Relaxed structures: I4/mmm Mn3Ga(100) on Fm-3m Ni(100)

2 cells of Mn3Ga(100) on 9 of Ni(100), with [010] along [011]; the film is strained by +1.1% and −3.2% in the plane and +1.2% along its normal. The learned potential PET-MAD placed the film on the substrate, for up to three pairs of terminations. DFT then relaxed up to 6 Å on each side of the interface, with the rest of the substrate held and the rest of the film rigid, and the same atoms of each slab alone.

The interface (14 Ga, 42 Mn and 63 Ni atoms), relaxed in r2SCAN+rVV10:
119
Lattice="7.3588 0 0 0 7.3588 0 0 0 38.4" pbc="T T F"
Ni 0 0 7.209
Ni 2.453 0 7.209
Ni 4.906 0 7.209
Ni 0 2.453 7.209
Ni 2.453 2.453 7.209
Ni 4.906 2.453 7.209
Ni 0 4.906 7.209
Ni 2.453 4.906 7.209
Ni 4.906 4.906 7.209
Ni 1.226 1.226 8.944
Ni 3.679 1.226 8.944
Ni 6.132 1.226 8.944
Ni 1.226 3.679 8.944
Ni 3.679 3.679 8.944
Ni 6.132 3.679 8.944
Ni 1.226 6.132 8.944
Ni 3.679 6.132 8.944
Ni 6.132 6.132 8.944
Ni 0 0 10.678
Ni 2.453 0 10.678
Ni 4.906 0 10.678
Ni 0 2.453 10.678
Ni 2.453 2.453 10.678
Ni 4.906 2.453 10.678
Ni 0 4.906 10.678
Ni 2.453 4.906 10.678
Ni 4.906 4.906 10.678
Ni 1.226 1.226 12.412
Ni 3.679 1.226 12.412
Ni 6.132 1.226 12.412
Ni 1.226 3.679 12.412
Ni 3.679 3.679 12.412
Ni 6.132 3.679 12.412
Ni 1.226 6.132 12.412
Ni 3.679 6.132 12.412
Ni 6.132 6.132 12.412
Ni 2.451 0 14.144
Ni 4.908 0 14.148
Ni 0.003 2.449 14.146
Ni 2.451 2.445 14.134
Ni 4.922 2.445 14.138
Ni 0.004 4.9 14.147
Ni 2.45 4.912 14.136
Ni 4.918 4.908 14.136
Ni 0.005 7.358 14.156
Ni 3.699 3.679 15.798
Ni 1.232 1.224 15.89
Ni 3.678 1.215 15.87
Ni 6.141 1.236 15.877
Ni 1.227 3.668 15.868
Ni 6.165 3.666 15.895
Ni 1.235 6.126 15.883
Ni 3.674 6.148 15.874
Ni 6.133 6.11 15.854
Ni 2.504 2.486 17.506
Ni 2.498 4.881 17.521
Ni 4.911 4.905 17.541
Ni 7.293 7.313 17.535
Ni 4.94 0 17.61
Ni 4.9 2.459 17.56
Ni 2.389 0.022 17.735
Ni 0.061 2.376 17.748
Ni 0.04 4.921 17.664
Ga 3.917 3.764 19.463
Mn 5.905 5.748 19.51
Mn 5.848 1.814 19.587
Mn 2.018 5.682 19.626
Mn 3.891 0.093 19.692
Mn 2.076 1.873 19.673
Ga 0.281 3.75 19.718
Mn 0.375 0.154 19.765
Mn 5.776 3.778 21.54
Ga 5.807 0.097 21.628
Mn 3.974 1.937 21.605
Mn 2.148 3.78 21.56
Mn 0.276 5.623 21.649
Mn 3.976 5.61 21.587
Ga 2.133 0.098 21.685
Mn 0.28 1.934 21.664
Mn 3.977 0.095 23.548
Mn 5.803 1.944 23.534
Mn 2.133 1.952 23.543
Ga 0.284 3.775 23.527
Ga 3.973 3.772 23.527
Mn 2.13 5.6 23.54
Mn 5.806 5.607 23.534
Mn 0.282 0.097 23.555
Ga 2.13 0.094 25.454
Ga 5.809 0.094 25.454
Mn 0.29 1.934 25.454
Mn 3.969 1.934 25.454
Mn 2.13 3.773 25.454
Mn 5.809 3.773 25.454
Mn 0.29 5.613 25.454
Mn 3.969 5.613 25.454
Mn 0.29 0.094 27.378
Mn 3.969 0.094 27.378
Mn 2.13 1.934 27.378
Mn 5.809 1.934 27.378
Ga 0.29 3.773 27.378
Ga 3.969 3.773 27.378
Mn 2.13 5.613 27.378
Mn 5.809 5.613 27.378
Ga 2.13 0.094 29.301
Ga 5.809 0.094 29.301
Mn 0.29 1.934 29.301
Mn 3.969 1.934 29.301
Mn 2.13 3.773 29.301
Mn 5.809 3.773 29.301
Mn 0.29 5.613 29.301
Mn 3.969 5.613 29.301
Mn 0.29 0.094 31.225
Mn 3.969 0.094 31.225
Mn 2.13 1.934 31.225
Mn 5.809 1.934 31.225
Ga 0.29 3.773 31.225
Ga 3.969 3.773 31.225
Mn 2.13 5.613 31.225
Mn 5.809 5.613 31.225

The strained slab of I4/mmm Mn3Ga(100) alone (14 Ga and 42 Mn atoms), relaxed in r2SCAN+rVV10:
56
Lattice="7.3588 0 0 0 7.3588 0 0 0 25.6" pbc="T T F"
Mn 2.139 1.945 6.964
Mn 5.818 1.945 6.964
Ga 0.299 3.773 7.011
Ga 3.979 3.773 7.011
Mn 2.139 5.601 6.964
Mn 5.818 5.601 6.964
Mn 0.299 0.093 7.054
Mn 3.979 0.093 7.054
Mn 2.139 3.773 8.927
Mn 5.818 3.773 8.927
Ga 2.139 0.093 8.975
Ga 5.819 0.093 8.975
Mn 0.299 1.934 8.971
Mn 3.979 1.934 8.971
Mn 0.299 5.611 8.971
Mn 3.979 5.611 8.971
Mn 0.299 0.093 10.872
Mn 3.979 0.093 10.872
Mn 2.139 1.935 10.893
Mn 5.818 1.935 10.893
Ga 0.299 3.773 10.877
Ga 3.979 3.773 10.877
Mn 2.139 5.611 10.893
Mn 5.818 5.611 10.893
Ga 2.139 0.093 12.8
Ga 5.818 0.093 12.8
Mn 0.299 1.933 12.8
Mn 3.979 1.933 12.8
Mn 2.139 3.773 12.8
Mn 5.818 3.773 12.8
Mn 0.299 5.612 12.8
Mn 3.979 5.612 12.8
Mn 0.299 0.093 14.724
Mn 3.979 0.093 14.724
Mn 2.139 1.933 14.724
Mn 5.818 1.933 14.724
Ga 0.299 3.773 14.724
Ga 3.979 3.773 14.724
Mn 2.139 5.612 14.724
Mn 5.818 5.612 14.724
Ga 2.139 0.093 16.647
Ga 5.818 0.093 16.647
Mn 0.299 1.933 16.647
Mn 3.979 1.933 16.647
Mn 2.139 3.773 16.647
Mn 5.818 3.773 16.647
Mn 0.299 5.612 16.647
Mn 3.979 5.612 16.647
Mn 0.299 0.093 18.571
Mn 3.979 0.093 18.571
Mn 2.139 1.933 18.571
Mn 5.818 1.933 18.571
Ga 0.299 3.773 18.571
Ga 3.979 3.773 18.571
Mn 2.139 5.612 18.571
Mn 5.818 5.612 18.571
